Relaxed point defects in Nb3Mn2Si3 (Cmcm)

Each is one defect in a periodic cell, named by the atoms that it adds and removes. Nearby atoms may have rearranged, and its site needn't be the most stable one. Unless it was free, the lattice is the bulk crystal's, which may come from another functional.

One Nb vacancy (Mn20Nb29Si30, net moment 1 μB), relaxed in r2SCAN:
79
Lattice="-8.8898 -5.2056 0 17.7796 0 0 0 0 12.6142" pbc="T T T"
Si -5.341 -4.155 0.513
Si -1.767 -4.158 0.53
Si 1.785 -4.165 0.528
Si 5.34 -4.153 0.535
Si 8.896 -4.158 0.553
Mn -3.552 -2.81 1.062
Mn 0.013 -2.812 1.053
Mn 3.557 -2.806 1.066
Mn 7.117 -2.8 1.077
Mn 10.673 -2.798 1.109
Nb 1.786 -0.64 1.518
Nb 5.33 -0.62 1.517
Nb 8.902 -0.636 1.535
Nb 12.45 -0.638 1.518
Nb 16.006 -0.643 1.513
Nb -5.283 -3.765 3.12
Mn 8.831 -3.796 3.142
Nb -1.781 -3.756 3.173
Nb 1.805 -3.757 3.174
Nb 5.349 -3.749 3.171
Si 0.007 -1.702 3.163
Si 3.576 -1.654 3.163
Si 7.095 -1.625 3.171
Si 10.684 -1.629 3.21
Si 14.24 -1.645 3.171
Nb 8.882 -0.668 4.833
Nb 12.461 -0.674 4.835
Nb 1.786 -0.615 4.779
Nb 5.316 -0.596 4.816
Nb 16.032 -0.611 4.806
Mn -3.559 -2.803 5.275
Mn 0.031 -2.812 5.285
Mn 3.534 -2.803 5.279
Mn 7.121 -2.784 5.266
Si -5.53 -3.958 5.72
Si 9.057 -3.993 5.703
Si -1.771 -4.157 5.797
Si 1.786 -4.218 5.83
Si 5.336 -4.153 5.792
Si 10.676 -1.186 6.768
Si 0.018 -0.953 6.791
Si 7.073 -1.033 6.848
Si 14.27 -1.027 6.835
Si 3.538 -0.94 6.783
Mn 1.785 -2.367 7.348
Mn -1.723 -2.38 7.357
Mn 5.27 -2.374 7.365
Mn 8.822 -2.394 7.389
Mn 12.53 -2.383 7.41
Nb 0.018 -4.596 7.821
Nb 3.55 -4.595 7.827
Nb -7.116 -4.506 7.819
Nb -3.564 -4.528 7.814
Nb 7.129 -4.529 7.812
Nb 0.012 -1.447 9.45
Nb 3.542 -1.436 9.449
Si 1.78 -3.551 9.457
Si -5.323 -3.541 9.482
Si -1.762 -3.55 9.46
Si 5.328 -3.55 9.462
Si 8.882 -3.525 9.486
Nb 10.674 -1.457 9.454
Nb 7.093 -1.433 9.483
Nb 14.249 -1.429 9.479
Nb -7.112 -4.555 11.107
Nb -3.545 -4.563 11.116
Nb 0.005 -4.577 11.114
Nb 3.561 -4.569 11.115
Nb 7.111 -4.558 11.112
Mn -1.764 -2.391 11.57
Mn 1.773 -2.396 11.564
Mn 5.327 -2.391 11.565
Mn 8.889 -2.397 11.603
Mn 12.465 -2.385 11.571
Si 10.675 -1.051 12.109
Si 0.007 -1.03 12.1
Si 3.551 -1.041 12.099
Si 7.112 -1.043 12.116
Si 14.236 -1.035 12.115

One Mn vacancy (Mn19Nb30Si30, net moment 2.2 μB), relaxed in r2SCAN:
79
Lattice="-8.8898 -5.2056 0 17.7796 0 0 0 0 12.6142" pbc="T T T"
Si -5.342 -4.157 0.519
Si 5.342 -4.157 0.519
Si 8.89 -4.219 0.484
Si -1.595 -3.968 0.583
Si 1.595 -3.968 0.583
Mn -3.554 -2.803 1.041
Mn 3.554 -2.803 1.041
Mn 7.141 -2.805 1.036
Mn 10.639 -2.805 1.036
Nb 1.787 -0.672 1.482
Nb 15.992 -0.672 1.482
Nb 5.354 -0.601 1.5
Nb 8.89 -0.588 1.536
Nb 12.426 -0.601 1.5
Nb -5.343 -3.745 3.141
Nb 5.343 -3.745 3.141
Nb 8.89 -3.749 3.139
Si 0 -1.707 3.081
Si 3.576 -1.648 3.143
Si 7.113 -1.65 3.15
Si 10.667 -1.65 3.15
Si 14.203 -1.648 3.143
Nb -1.823 -3.767 3.193
Nb 1.823 -3.767 3.193
Nb 1.768 -0.645 4.779
Nb 5.339 -0.628 4.792
Nb 8.89 -0.637 4.803
Nb 12.441 -0.628 4.792
Nb 16.012 -0.645 4.779
Mn -3.555 -2.816 5.249
Mn 0 -2.812 5.231
Mn 3.555 -2.816 5.249
Mn 7.121 -2.807 5.249
Mn 10.659 -2.807 5.249
Si -5.344 -4.161 5.779
Si -1.775 -4.164 5.804
Si 1.775 -4.164 5.804
Si 5.344 -4.161 5.779
Si 8.89 -4.17 5.779
Si 0 -1.048 6.819
Si 3.555 -1.043 6.807
Si 7.114 -1.049 6.834
Si 10.666 -1.049 6.834
Si 14.224 -1.043 6.807
Mn -1.783 -2.391 7.35
Mn 1.783 -2.391 7.35
Mn 5.333 -2.398 7.357
Mn 8.89 -2.406 7.364
Mn 12.447 -2.398 7.357
Nb -7.113 -4.575 7.814
Nb -3.566 -4.57 7.814
Nb 0 -4.567 7.822
Nb 3.566 -4.57 7.814
Nb 7.113 -4.575 7.814
Si -1.789 -3.542 9.441
Si 1.789 -3.542 9.441
Nb 3.572 -1.432 9.445
Nb 14.207 -1.432 9.445
Si -5.344 -3.553 9.466
Si 5.344 -3.553 9.466
Si 8.89 -3.555 9.472
Nb 0 -1.461 9.474
Nb 7.121 -1.446 9.48
Nb 10.659 -1.446 9.48
Nb -7.125 -4.596 11.104
Nb 7.125 -4.596 11.104
Nb -3.546 -4.534 11.114
Nb 0 -4.515 11.103
Nb 3.546 -4.534 11.114
Mn -1.854 -2.385 11.513
Mn 1.854 -2.385 11.513
Mn 5.387 -2.381 11.567
Mn 8.89 -2.368 11.58
Mn 12.392 -2.381 11.567
Si 3.595 -1.031 12.091
Si 7.128 -0.951 12.142
Si 10.652 -0.951 12.142
Si 14.185 -1.031 12.091
Si 0 -1.188 12.164

One Si vacancy (Mn20Nb30Si29, net moment 1.2 μB), relaxed in r2SCAN:
79
Lattice="-8.8898 -5.2056 0 17.7796 0 0 0 0 12.6142" pbc="T T T"
Si -1.765 -4.163 0.5
Si 1.765 -4.163 0.5
Si -5.359 -4.136 0.525
Si 5.359 -4.136 0.525
Mn 7.406 -3 1.045
Mn 10.374 -3 1.045
Mn 0 -2.751 1.016
Mn -3.542 -2.805 1.051
Mn 3.542 -2.805 1.051
Nb 5.342 -0.651 1.49
Nb 12.438 -0.651 1.49
Nb 1.828 -0.643 1.53
Nb 8.89 -0.634 1.51
Nb 15.951 -0.643 1.53
Nb -1.773 -3.747 3.144
Nb 1.773 -3.747 3.144
Si 7.113 -1.68 3.14
Si 10.667 -1.68 3.14
Si 0 -1.616 3.134
Nb -5.329 -3.766 3.154
Nb 5.329 -3.766 3.154
Nb 8.89 -3.779 3.219
Si 3.571 -1.664 3.156
Si 14.209 -1.664 3.156
Nb 1.778 -0.651 4.808
Nb 16.002 -0.651 4.808
Nb 5.34 -0.634 4.792
Nb 8.89 -0.63 4.786
Nb 12.44 -0.634 4.792
Mn 0 -2.8 5.242
Mn -3.562 -2.812 5.254
Mn 3.562 -2.812 5.254
Mn 7.122 -2.817 5.258
Mn 10.658 -2.817 5.258
Si -5.334 -4.166 5.783
Si -1.774 -4.156 5.783
Si 1.774 -4.156 5.783
Si 5.334 -4.166 5.783
Si 8.89 -4.176 5.814
Si 0 -1.055 6.848
Si 3.565 -1.045 6.824
Si 7.118 -1.039 6.815
Si 10.662 -1.039 6.815
Si 14.214 -1.045 6.824
Mn 5.343 -2.397 7.35
Mn 12.436 -2.397 7.35
Mn -1.784 -2.398 7.368
Mn 1.784 -2.398 7.368
Mn 8.89 -2.391 7.357
Nb -7.098 -4.569 7.815
Nb -3.545 -4.569 7.813
Nb 0 -4.567 7.82
Nb 3.545 -4.569 7.813
Nb 7.098 -4.569 7.815
Si 8.89 -3.574 9.437
Si -5.308 -3.539 9.448
Si 5.308 -3.539 9.448
Si -1.772 -3.539 9.474
Si 1.772 -3.539 9.474
Nb 0 -1.431 9.504
Nb 3.544 -1.434 9.46
Nb 7.109 -1.449 9.454
Nb 10.67 -1.449 9.454
Nb 14.236 -1.434 9.46
Nb -3.546 -4.565 11.109
Nb 0 -4.588 11.099
Nb 3.546 -4.565 11.109
Nb -7.076 -4.538 11.07
Nb 7.076 -4.538 11.07
Mn 8.89 -2.468 11.532
Mn 5.332 -2.399 11.55
Mn 12.448 -2.399 11.55
Mn -1.677 -2.333 11.578
Mn 1.677 -2.333 11.578
Si 7.13 -1.083 12.115
Si 10.649 -1.083 12.115
Si 3.554 -1.039 12.093
Si 14.226 -1.039 12.093
Si 0 -0.748 12.236
